Relaxed structures: Si0.1875Ge0.8125/Si0.1875Ge0.71875Sn0.09375 on Si0.125Ge0.875(001)

Each layer is strained to the substrate's lattice, and an alloy is one quasirandom cell.

Bulk Si0.1875Ge0.71875Sn0.09375, strained in its (001) plane (23 Ge, 6 Si and 3 Sn atoms), relaxed in r2SCAN+rVV10:
32
Lattice="7.9521 0 0 0 7.9521 0 0 0 11.4864" pbc="T T T"
Ge 4.051 0.021 0.69
Ge 7.877 0.016 0.679
Ge 0.016 3.967 0.758
Ge 3.963 3.961 0.764
Ge 5.969 0.004 2.198
Ge 2.006 3.985 2.196
Ge 5.946 3.974 2.191
Sn 1.982 7.948 2.204
Si 5.965 1.998 3.596
Si 5.945 5.956 3.577
Ge 1.976 2.087 3.672
Si 2.005 5.866 3.653
Si 7.922 2.08 4.931
Ge 7.936 5.865 4.932
Ge 3.992 1.969 5.034
Ge 3.987 5.976 5.035
Sn 0.036 0.028 6.423
Ge 7.95 3.934 6.41
Ge 3.98 3.961 6.44
Si 3.935 0.01 6.452
Ge 5.971 3.891 7.799
Si 2.098 -0.001 7.939
Ge 5.849 0.089 7.858
Ge 1.987 3.969 7.88
Ge 2.011 1.97 9.326
Ge 5.946 2.02 9.318
Sn 5.954 5.938 9.316
Ge 2.012 5.978 9.332
Ge 7.942 1.999 10.743
Ge 3.989 2.02 10.771
Ge 3.913 5.939 10.85
Ge 0.074 5.958 10.817

A superlattice of the two layers (73 Ge, 19 Si and 4 Sn atoms), relaxed in r2SCAN:
96
Lattice="7.9521 0 0 0 7.9521 0 0 0 34.0022" pbc="T T T"
Ge 7.913 0.014 0.663
Ge 4.015 3.982 0.708
Ge 7.91 3.954 0.669
Ge 4.014 7.937 0.695
Ge 1.976 0.029 2.077
Ge 1.974 3.942 2.066
Ge 5.977 4.011 2.14
Si 5.975 7.918 2.091
Si 1.976 1.992 3.474
Ge 5.975 1.951 3.464
Ge 1.969 5.956 3.466
Si 5.981 6 3.478
Ge 3.952 1.987 4.84
Ge 4.002 5.968 4.835
Ge 0.022 1.986 4.891
Ge 7.923 5.968 4.899
Si 0.002 0.003 6.258
Ge 3.969 0 6.254
Ge 4.004 3.978 6.265
Si 7.923 3.976 6.272
Ge 5.99 0.006 7.638
Ge 1.959 3.982 7.641
Si 5.99 3.974 7.637
Ge 1.957 7.95 7.641
Ge 5.971 2.019 9.035
Ge 5.972 5.938 9.037
Ge 1.976 1.983 9.061
Ge 1.976 5.973 9.063
Ge 3.982 1.987 10.46
Ge 7.941 1.989 10.48
Ge 3.974 5.97 10.463
Ge 7.949 5.968 10.483
Ge 4.004 0.004 11.904
Ge 7.918 0.004 11.911
Ge 0.01 3.977 11.889
Ge 3.959 3.977 11.873
Ge 1.984 0.031 13.314
Ge 1.989 3.952 13.33
Ge 5.956 4.003 13.268
Si 5.962 7.935 13.307
Si 5.959 5.973 14.635
Si 1.983 1.987 14.721
Ge 5.963 1.988 14.654
Ge 1.985 5.973 14.723
Ge 3.973 1.996 16.076
Ge 7.949 2.01 16.093
Ge 7.881 5.95 16.072
Ge 4.039 5.966 16.069
Ge 4.074 0.003 17.477
Ge 3.997 3.984 17.505
Ge 7.846 7.946 17.463
Ge 7.927 3.991 17.555
Ge 2.015 4.022 18.933
Ge 5.967 0.012 19.008
Ge 5.931 3.969 19
Sn 1.977 7.909 18.957
Si 5.962 1.999 20.402
Ge 1.977 2.089 20.393
Si 2.007 5.861 20.446
Si 5.939 5.957 20.373
Si 7.941 2.082 21.701
Ge 7.936 5.862 21.721
Ge 3.973 1.967 21.808
Ge 3.985 5.978 21.828
Sn 0.043 0.032 23.209
Si 3.93 0.014 23.238
Ge 0.006 3.929 23.194
Ge 3.975 3.956 23.222
Ge 5.846 0.09 24.644
Ge 5.971 3.887 24.579
Ge 1.991 3.969 24.668
Si 2.103 7.95 24.73
Ge 2.018 1.97 26.113
Ge 5.943 2.021 26.106
Sn 5.952 5.932 26.109
Ge 2.02 5.975 26.122
Ge 7.947 1.993 27.52
Ge 3.99 2.027 27.57
Ge 0.084 5.957 27.604
Ge 3.91 5.925 27.658
Ge 4.053 0.023 28.963
Ge 7.89 0.018 28.951
Ge 0.029 3.958 29.018
Ge 3.955 3.952 29.087
Sn 1.99 0.013 30.489
Ge 5.975 0 30.456
Ge 1.973 3.963 30.519
Ge 5.985 3.97 30.466
Si 5.972 5.96 31.837
Si 5.998 1.986 31.855
Si 1.988 5.88 31.932
Ge 1.961 2.066 32.027
Ge 4 5.944 33.25
Ge 7.934 5.949 33.249
Ge 4.052 1.998 33.296
Si 7.884 1.994 33.294
